Relaxed structures from a DFT study of Ni on Mo's site at the 1/2⟨111⟩ 71° mixed dislocation in Mo (Im-3m)

They can include metastable forms and reference structures, such as a clean host or a free molecule. Learned potentials proposed many of the starting structures, and made any amorphous part.

The defect in the dipole's cell (Mo608Ni), relaxed in PBEsol with the first 417 atoms held:
609
Lattice="37.2058 0 -0.4518 1.2365 31.0146 0.4354 0 0 8.1315" pbc="T T T"
Mo 36.503 13.11 -0.17
Mo 25.064 1.937 -0.149
Mo 32.927 1.933 -0.083
Mo 28.993 4.07 -0.117
Mo 36.82 4.25 -0.085
Mo 21.181 4.267 -0.144
Mo 25.13 6.333 -0.12
Mo 32.86 6.316 -0.112
Mo 17.371 6.608 -0.111
Mo 28.992 8.49 -0.117
Mo 36.648 8.634 -0.127
Mo 21.357 8.67 -0.1
Mo 32.789 10.741 -0.128
Mo 25.204 10.775 -0.101
Mo 21.506 13.174 -0.055
Mo 13.905 9.036 0.001
Mo 17.725 11.089 -0.047
Mo 14.124 13.567 0.037
Mo 17.855 15.637 0.018
Mo 10.41 11.468 0.111
Mo 10.399 15.875 0.106
Mo 6.924 9.01 0.228
Mo 6.688 13.537 0.182
Mo 2.95 15.581 0.2
Mo 22.271 30.952 0.219
Mo 3.434 6.584 0.337
Mo 3.089 11.046 0.273
Mo 3.693 2.279 0.429
Mo 7.634 4.643 0.438
Mo 38.205 30.953 0.424
Mo 7.77 0.3 0.521
Mo 15.705 0.194 0.643
Mo 11.747 2.535 0.604
Mo 19.779 2.158 0.719
Mo 15.888 4.507 0.737
Mo 11.963 6.821 0.708
Mo 27.685 1.873 0.775
Mo 35.569 2.031 0.842
Mo 31.592 4.093 0.797
Mo 23.794 4.17 0.767
Mo 27.705 6.286 0.785
Mo 35.445 6.386 0.794
Mo 19.969 6.503 0.786
Mo 31.546 8.502 0.784
Mo 23.896 8.584 0.795
Mo 16.336 8.886 0.841
Mo 27.727 10.72 0.792
Mo 35.31 10.815 0.764
Mo 20.198 10.967 0.831
Mo 16.582 13.432 0.902
Mo 5.072 28.987 0.946
Mo 9.275 9.206 1.041
Mo 12.848 11.391 0.952
Mo 9.16 13.642 1.036
Mo 12.898 15.846 0.98
Mo 16.654 17.957 0.961
Mo 9.136 18.08 1.014
Mo 5.331 20.204 1.024
Mo 12.914 20.298 0.997
Mo 16.745 22.435 0.993
Mo 9.094 22.517 1.004
Mo 5.196 24.632 0.994
Mo 12.935 24.733 1.003
Mo 16.847 26.849 1.021
Mo 9.049 26.926 0.991
Mo 12.955 29.146 1.013
Mo 5.542 11.198 1.137
Mo 5.418 15.718 1.07
Mo 20.862 28.861 1.069
Mo 6.079 6.699 1.244
Mo 1.978 8.735 1.219
Mo 1.771 13.242 1.159
Mo 2.253 4.361 1.279
Mo 2.436 0.066 1.365
Mo 6.379 2.417 1.367
Mo 10.411 0.344 1.469
Mo 10.405 4.759 1.465
Mo 18.37 0.067 1.57
Mo 22.428 2.039 1.639
Mo 14.434 2.425 1.569
Mo 30.302 1.872 1.702
Mo 26.396 4.1 1.68
Mo 34.199 4.157 1.712
Mo 18.549 4.379 1.656
Mo 30.28 6.28 1.691
Mo 22.553 6.41 1.687
Mo 14.726 6.717 1.691
Mo 26.442 8.519 1.693
Mo 34.1 8.553 1.686
Mo 18.83 8.77 1.719
Mo 30.258 10.707 1.687
Mo 22.694 10.862 1.719
Mo 15.277 11.234 1.798
Mo 19.039 13.299 1.776
Mo 11.562 9.219 1.891
Mo 11.65 13.653 1.893
Mo 7.902 15.827 1.942
Mo 15.384 15.757 1.855
Mo 11.649 18.09 1.903
Mo 15.437 20.244 1.889
Mo 7.852 20.278 1.916
Mo 3.993 22.384 1.915
Mo 11.648 22.529 1.905
Mo 7.78 24.703 1.9
Mo 15.511 24.686 1.909
Mo 3.821 26.769 1.873
Mo 11.648 26.949 1.905
Mo 7.714 29.086 1.871
Mo 15.577 29.082 1.937
Mo 7.973 11.368 1.982
Mo 4.231 13.387 2.03
Mo 4.138 17.908 1.959
Mo 0.83 6.478 2.149
Mo 4.482 8.855 2.097
Mo 0.609 10.919 2.105
Mo 1.02 2.149 2.216
Mo 4.919 4.491 2.198
Mo 8.834 6.815 2.218
Mo 35.532 30.827 2.206
Mo 5.109 0.192 2.293
Mo 9.07 2.532 2.331
Mo 13.05 0.301 2.416
Mo 17.114 2.289 2.507
Mo 13.177 4.653 2.495
Mo 36.503 13.11 2.54
Mo 25.064 1.937 2.562
Mo 32.927 1.933 2.628
Mo 28.993 4.07 2.593
Mo 36.82 4.25 2.625
Mo 21.181 4.267 2.567
Mo 25.13 6.333 2.59
Mo 32.86 6.316 2.599
Mo 17.371 6.608 2.6
Mo 28.992 8.49 2.594
Mo 36.648 8.634 2.584
Mo 21.357 8.67 2.61
Mo 32.789 10.741 2.583
Mo 25.204 10.775 2.61
Mo 13.905 9.036 2.712
Mo 17.725 11.089 2.663
Mo 21.506 13.174 2.656
Mo 14.124 13.567 2.748
Mo 17.855 15.637 2.729
Mo 2.414 28.87 2.735
Mo 10.41 11.467 2.822
Mo 10.399 15.875 2.816
Mo 6.629 18.014 2.839
Mo 14.158 18.044 2.789
Mo 2.826 20.1 2.846
Mo 17.947 20.157 2.78
Mo 10.383 20.311 2.812
Mo 6.541 22.465 2.813
Mo 14.199 22.5 2.805
Mo 2.604 24.541 2.802
Mo 18.088 24.609 2.811
Mo 10.36 24.739 2.807
Mo 6.441 26.862 2.786
Mo 14.244 26.919 2.819
Mo 10.339 29.147 2.796
Mo 6.924 9.01 2.939
Mo 6.688 13.537 2.893
Mo 2.95 15.581 2.911
Mo 18.212 28.98 2.86
Mo 22.271 30.952 2.93
Mo 3.434 6.584 3.047
Mo 3.089 11.046 2.983
Mo 3.693 2.279 3.139
Mo 7.634 4.643 3.148
Mo 38.205 30.953 3.135
Mo 7.77 0.3 3.232
Mo 11.747 2.535 3.315
Mo 15.705 0.194 3.353
Mo 19.779 2.158 3.43
Mo 15.888 4.507 3.448
Mo 11.963 6.821 3.419
Mo 27.685 1.873 3.485
Mo 31.592 4.093 3.508
Mo 23.794 4.17 3.477
Mo 27.705 6.286 3.495
Mo 35.445 6.386 3.505
Mo 19.969 6.503 3.497
Mo 31.546 8.502 3.495
Mo 23.896 8.584 3.505
Mo 27.727 10.72 3.502
Mo 35.31 10.815 3.475
Mo 20.198 10.967 3.542
Mo 35.569 2.031 3.553
Mo 16.336 8.886 3.552
Mo 16.582 13.432 3.612
Mo 12.848 11.391 3.662
Mo 9.16 13.642 3.746
Mo 12.898 15.846 3.691
Mo 16.654 17.957 3.672
Mo 9.136 18.08 3.725
Mo 5.331 20.204 3.735
Mo 12.914 20.298 3.707
Mo 16.745 22.435 3.704
Mo 9.094 22.517 3.714
Mo 5.196 24.632 3.704
Mo 12.935 24.733 3.714
Mo 16.847 26.849 3.732
Mo 9.049 26.926 3.701
Mo 5.072 28.987 3.657
Mo 12.955 29.146 3.724
Mo 9.274 9.205 3.752
Mo 5.542 11.198 3.848
Mo 5.418 15.718 3.78
Mo 20.862 28.861 3.78
Mo 1.978 8.735 3.929
Mo 1.771 13.242 3.869
Mo 2.253 4.361 3.99
Mo 6.079 6.699 3.954
Mo 2.436 0.066 4.075
Mo 6.379 2.417 4.078
Mo 10.411 0.344 4.179
Mo 10.405 4.759 4.176
Mo 18.37 0.067 4.28
Mo 22.428 2.039 4.349
Mo 14.434 2.425 4.279
Mo 30.302 1.872 4.413
Mo 26.396 4.1 4.39
Mo 34.199 4.157 4.423
Mo 18.549 4.379 4.367
Mo 30.28 6.28 4.402
Mo 22.553 6.41 4.398
Mo 14.726 6.717 4.402
Mo 26.442 8.519 4.404
Mo 34.1 8.553 4.396
Mo 18.83 8.77 4.429
Mo 30.258 10.707 4.397
Mo 22.694 10.862 4.429
Mo 15.277 11.234 4.509
Mo 19.039 13.299 4.487
Mo 11.562 9.219 4.602
Mo 11.65 13.653 4.603
Mo 15.384 15.757 4.565
Mo 11.649 18.09 4.613
Mo 15.437 20.244 4.6
Mo 7.852 20.278 4.627
Mo 3.993 22.384 4.626
Mo 11.648 22.529 4.616
Mo 7.78 24.703 4.61
Mo 15.511 24.686 4.619
Mo 3.821 26.769 4.584
Mo 11.648 26.949 4.616
Mo 7.714 29.086 4.581
Mo 15.577 29.082 4.647
Mo 7.973 11.368 4.693
Mo 4.231 13.387 4.741
Mo 7.902 15.827 4.653
Mo 4.138 17.908 4.669
Mo 4.482 8.855 4.808
Mo 0.609 10.919 4.816
Mo 1.02 2.149 4.926
Mo 4.919 4.491 4.909
Mo 0.83 6.478 4.86
Mo 8.834 6.815 4.928
Mo 35.532 30.827 4.917
Mo 5.109 0.192 5.004
Mo 9.07 2.532 5.041
Mo 13.05 0.301 5.126
Mo 17.114 2.289 5.218
Mo 13.177 4.653 5.205
Mo 25.064 1.937 5.272
Mo 32.927 1.933 5.338
Mo 28.993 4.07 5.304
Mo 36.82 4.25 5.336
Mo 21.181 4.267 5.277
Mo 25.13 6.333 5.301
Mo 32.86 6.316 5.309
Mo 17.371 6.608 5.31
Mo 28.992 8.49 5.304
Mo 36.648 8.634 5.294
Mo 21.357 8.67 5.321
Mo 32.788 10.741 5.293
Mo 25.204 10.775 5.32
Mo 36.503 13.11 5.251
Mo 13.905 9.036 5.422
Mo 17.725 11.089 5.374
Mo 21.506 13.174 5.366
Mo 17.855 15.637 5.439
Mo 2.414 28.87 5.445
Mo 10.41 11.467 5.532
Mo 14.124 13.567 5.459
Mo 10.399 15.875 5.527
Mo 14.158 18.044 5.5
Mo 17.947 20.157 5.49
Mo 10.383 20.311 5.522
Mo 6.541 22.465 5.524
Mo 14.199 22.5 5.516
Mo 2.604 24.541 5.512
Mo 18.088 24.609 5.522
Mo 10.36 24.739 5.518
Mo 6.441 26.862 5.497
Mo 14.244 26.919 5.529
Mo 10.339 29.147 5.507
Mo 6.924 9.01 5.649
Mo 6.688 13.537 5.603
Mo 2.95 15.581 5.621
Mo 6.629 18.014 5.55
Mo 2.826 20.1 5.556
Mo 18.212 28.98 5.57
Mo 22.271 30.952 5.64
Mo 3.089 11.046 5.694
Mo 3.693 2.279 5.85
Mo 3.434 6.584 5.758
Mo 38.205 30.953 5.845
Mo 7.77 0.3 5.942
Mo 7.634 4.642 5.859
Mo 11.747 2.535 6.025
Mo 15.705 0.194 6.064
Mo 19.779 2.158 6.14
Mo 11.963 6.821 6.129
Mo 27.685 1.873 6.196
Mo 31.592 4.093 6.218
Mo 23.794 4.17 6.188
Mo 15.888 4.507 6.158
Mo 27.705 6.286 6.206
Mo 35.445 6.386 6.215
Mo 19.969 6.503 6.207
Mo 31.546 8.502 6.205
Mo 23.896 8.584 6.216
Mo 27.727 10.72 6.213
Mo 35.31 10.815 6.185
Mo 35.569 2.031 6.263
Mo 16.336 8.886 6.262
Mo 20.198 10.967 6.252
Mo 16.582 13.432 6.323
Mo 12.848 11.39 6.373
Mo 12.898 15.846 6.401
Mo 16.654 17.957 6.382
Mo 9.136 18.08 6.435
Mo 5.331 20.204 6.445
Mo 12.914 20.298 6.418
Mo 16.745 22.435 6.415
Mo 9.094 22.517 6.425
Mo 5.196 24.632 6.415
Mo 12.935 24.733 6.424
Mo 16.847 26.849 6.442
Mo 9.049 26.926 6.412
Mo 5.072 28.987 6.367
Mo 12.955 29.146 6.434
Mo 9.274 9.206 6.463
Mo 9.16 13.642 6.457
Mo 5.418 15.718 6.491
Mo 20.862 28.861 6.49
Mo 1.978 8.735 6.64
Mo 5.542 11.198 6.558
Mo 1.771 13.242 6.58
Mo 2.253 4.361 6.7
Mo 6.079 6.699 6.665
Mo 2.436 0.066 6.786
Mo 6.379 2.417 6.789
Mo 10.411 0.344 6.89
Mo 10.405 4.758 6.887
Mo 18.37 0.067 6.991
Mo 14.434 2.425 6.99
Mo 30.302 1.872 7.124
Mo 22.428 2.039 7.06
Mo 26.396 4.1 7.101
Mo 34.199 4.157 7.134
Mo 18.549 4.379 7.078
Mo 30.28 6.28 7.113
Mo 22.553 6.41 7.109
Mo 14.726 6.717 7.113
Mo 26.442 8.519 7.115
Mo 34.1 8.553 7.107
Mo 18.83 8.77 7.14
Mo 30.258 10.707 7.108
Mo 22.694 10.862 7.14
Mo 15.277 11.234 7.22
Mo 19.039 13.299 7.198
Mo 11.562 9.219 7.313
Mo 11.65 13.653 7.314
Mo 15.384 15.757 7.276
Mo 11.649 18.09 7.324
Mo 15.437 20.244 7.311
Mo 7.852 20.278 7.338
Mo 3.993 22.384 7.337
Mo 11.648 22.529 7.327
Mo 7.78 24.703 7.321
Mo 15.511 24.686 7.33
Mo 3.821 26.769 7.295
Mo 11.648 26.949 7.327
Mo 7.714 29.086 7.292
Mo 7.973 11.368 7.404
Mo 7.902 15.827 7.364
Mo 4.138 17.908 7.38
Mo 15.577 29.082 7.358
Mo 4.482 8.855 7.519
Mo 0.609 10.919 7.527
Mo 4.231 13.387 7.452
Mo 1.02 2.149 7.637
Mo 4.919 4.491 7.62
Mo 0.83 6.478 7.571
Mo 8.834 6.815 7.639
Mo 35.532 30.827 7.627
Mo 5.109 0.192 7.715
Mo 13.05 0.301 7.837
Mo 9.07 2.532 7.752
Mo 17.114 2.289 7.929
Mo 13.177 4.653 7.916
Mo 14.158 18.044 8.211
Mo 17.947 20.157 8.201
Mo 10.383 20.311 8.233
Mo 6.541 22.465 8.235
Mo 14.199 22.5 8.227
Mo 2.604 24.541 8.223
Mo 18.088 24.609 8.233
Mo 10.36 24.739 8.229
Mo 6.441 26.862 8.208
Mo 14.244 26.919 8.24
Mo 2.414 28.87 8.156
Mo 10.339 29.147 8.218
Mo 6.629 18.014 8.261
Mo 2.826 20.1 8.267
Mo 18.212 28.98 8.281
Mo 32.736 15.205 -0.159
Mo 28.993 12.932 -0.117
Mo 25.257 15.26 -0.071
Mo 21.601 17.72 0.007
Mo 21.814 22.25 0.062
Mo 25.954 24.276 0.092
Mo 22.103 26.637 0.13
Mo 26.223 28.572 0.23
Mo 30.266 26.25 0.347
Mo 30.229 30.672 0.327
Mo 34.267 28.608 0.427
Mo 35.074 19.841 0.646
Mo 34.574 24.324 0.556
Mo 35.218 15.311 0.715
Mo 31.474 17.392 0.745
Mo 31.26 21.9 0.728
Mo 31.506 12.944 0.772
Mo 23.986 13.06 0.825
Mo 27.743 15.173 0.803
Mo 27.772 19.617 0.833
Mo 20.32 15.509 0.893
Mo 24.058 17.584 0.878
Mo 24.308 22.124 0.929
Mo 20.443 20.052 0.953
Mo 1.449 22.283 1.023
Mo 20.678 24.516 0.998
Mo 1.184 26.657 0.963
Mo 1.659 17.78 1.082
Mo 28.838 24.113 1.121
Mo 24.777 26.492 1.053
Mo 24.941 30.816 1.15
Mo 28.901 28.466 1.199
Mo 32.871 30.721 1.271
Mo 33.02 26.388 1.369
Mo 36.952 28.742 1.362
Mo 37.54 19.979 1.515
Mo 33.655 22.033 1.548
Mo 37.209 24.434 1.454
Mo 37.688 15.442 1.586
Mo 33.941 17.502 1.601
Mo 30.202 19.591 1.639
Mo 26.483 12.974 1.708
Mo 34.011 13.01 1.657
Mo 30.242 15.152 1.678
Mo 26.512 17.441 1.743
Mo 26.755 21.947 1.708
Mo 22.784 15.379 1.768
Mo 19.135 17.844 1.841
Mo 22.916 19.928 1.827
Mo 19.286 22.35 1.886
Mo 23.289 24.406 1.892
Mo 19.464 26.751 1.93
Mo 27.497 26.327 2.023
Mo 23.538 28.721 1.995
Mo 27.592 30.709 2.089
Mo 31.577 28.489 2.181
Mo 31.813 24.205 2.324
Mo 35.728 26.532 2.307
Mo 36.13 22.17 2.401
Mo 36.399 17.644 2.467
Mo 32.639 19.687 2.5
Mo 29.054 21.828 2.542
Mo 28.993 12.932 2.595
Mo 32.736 15.205 2.552
Mo 25.256 15.259 2.641
Mo 28.991 17.371 2.597
Mo 21.602 17.719 2.719
Mo 25.355 19.773 2.688
Mo 21.813 22.25 2.774
Mo 25.953 24.28 2.801
Mo 22.103 26.636 2.841
Mo 26.225 28.569 2.942
Mo 30.229 30.672 3.037
Mo 30.253 26.258 3.055
Mo 34.266 28.607 3.138
Mo 34.566 24.322 3.262
Mo 35.219 15.31 3.425
Mo 31.47 17.401 3.449
Mo 35.074 19.841 3.356
Mo 31.505 12.943 3.482
Mo 23.987 13.061 3.536
Mo 27.741 15.173 3.513
Mo 27.785 19.624 3.534
Mo 31.31 21.822 3.477
Mo 20.32 15.509 3.603
Mo 24.06 17.582 3.59
Mo 24.318 22.126 3.634
Mo 20.443 20.052 3.663
Mo 1.45 22.282 3.732
Mo 20.679 24.516 3.708
Mo 1.184 26.657 3.673
Mo 1.659 17.78 3.792
Mo 24.779 26.492 3.764
Mo 28.756 24.19 3.858
Mo 28.902 28.473 3.91
Mo 24.942 30.816 3.86
Mo 32.872 30.722 3.982
Mo 33.017 26.381 4.077
Mo 36.951 28.742 4.073
Mo 37.539 19.978 4.225
Mo 37.207 24.434 4.164
Mo 37.688 15.443 4.297
Mo 33.939 17.501 4.31
Mo 33.67 22.029 4.273
Mo 26.484 12.974 4.419
Mo 34.011 13.011 4.368
Mo 30.242 15.151 4.388
Mo 30.209 19.571 4.372
Mo 26.732 21.955 4.45
Mo 22.783 15.38 4.479
Mo 26.52 17.456 4.456
Mo 22.916 19.93 4.539
Mo 19.135 17.845 4.552
Mo 19.288 22.35 4.597
Mo 23.286 24.407 4.603
Mo 19.464 26.751 4.641
Mo 23.538 28.721 4.706
Mo 27.51 26.324 4.753
Mo 27.594 30.709 4.8
Mo 31.574 28.487 4.889
Mo 31.829 24.2 5.028
Mo 35.73 26.532 5.015
Mo 36.142 22.168 5.111
Mo 36.398 17.643 5.177
Mo 32.643 19.674 5.223
Mo 28.992 12.931 5.304
Mo 32.737 15.204 5.261
Mo 25.256 15.259 5.35
Mo 28.988 17.369 5.307
Mo 29.026 21.784 5.317
Mo 21.602 17.72 5.429
Mo 25.361 19.778 5.401
Mo 21.819 22.249 5.483
Mo 25.949 24.289 5.513
Mo 22.104 26.636 5.551
Mo 26.225 28.571 5.653
Mo 30.23 30.672 5.748
Mo 30.261 26.25 5.778
Mo 34.265 28.606 5.847
Mo 34.57 24.324 5.974
Mo 35.219 15.31 6.136
Mo 35.075 19.837 6.068
Mo 31.506 12.943 6.193
Mo 23.987 13.062 6.247
Mo 27.743 15.175 6.223
Mo 31.476 17.383 6.162
Mo 31.274 21.84 6.221
Mo 20.319 15.509 6.314
Mo 24.058 17.583 6.3
Mo 27.79 19.64 6.273
Mo 20.442 20.053 6.374
Mo 24.312 22.127 6.352
Mo 1.45 22.283 6.443
Mo 20.678 24.516 6.418
Mo 1.184 26.657 6.384
Mo 1.659 17.78 6.502
Mo 24.779 26.492 6.477
Mo 28.796 24.077 6.598
Mo 28.903 28.467 6.622
Mo 24.942 30.816 6.571
Mo 32.871 30.721 6.692
Mo 33.028 26.39 6.783
Mo 36.952 28.742 6.783
Mo 37.54 19.978 6.936
Mo 37.208 24.434 6.875
Mo 37.687 15.442 7.007
Mo 33.94 17.503 7.024
Mo 33.67 22.028 6.977
Mo 26.484 12.975 7.129
Mo 34.011 13.01 7.079
Mo 30.241 15.151 7.099
Mo 30.22 19.558 7.083
Mo 22.784 15.38 7.189
Mo 26.515 17.446 7.161
Mo 22.916 19.929 7.248
Mo 26.747 21.996 7.176
Mo 19.135 17.845 7.262
Mo 19.288 22.35 7.307
Mo 23.283 24.407 7.314
Mo 19.464 26.751 7.351
Mo 23.538 28.721 7.416
Mo 27.512 26.311 7.455
Mo 27.594 30.708 7.51
Mo 31.576 28.486 7.601
Mo 31.873 24.218 7.735
Mo 35.73 26.533 7.727
Mo 36.138 22.169 7.823
Mo 36.4 17.643 7.888
Mo 32.636 19.686 7.934
Mo 28.988 17.368 8.019
Ni 29.009 21.646 7.984
Mo 25.361 19.78 8.105
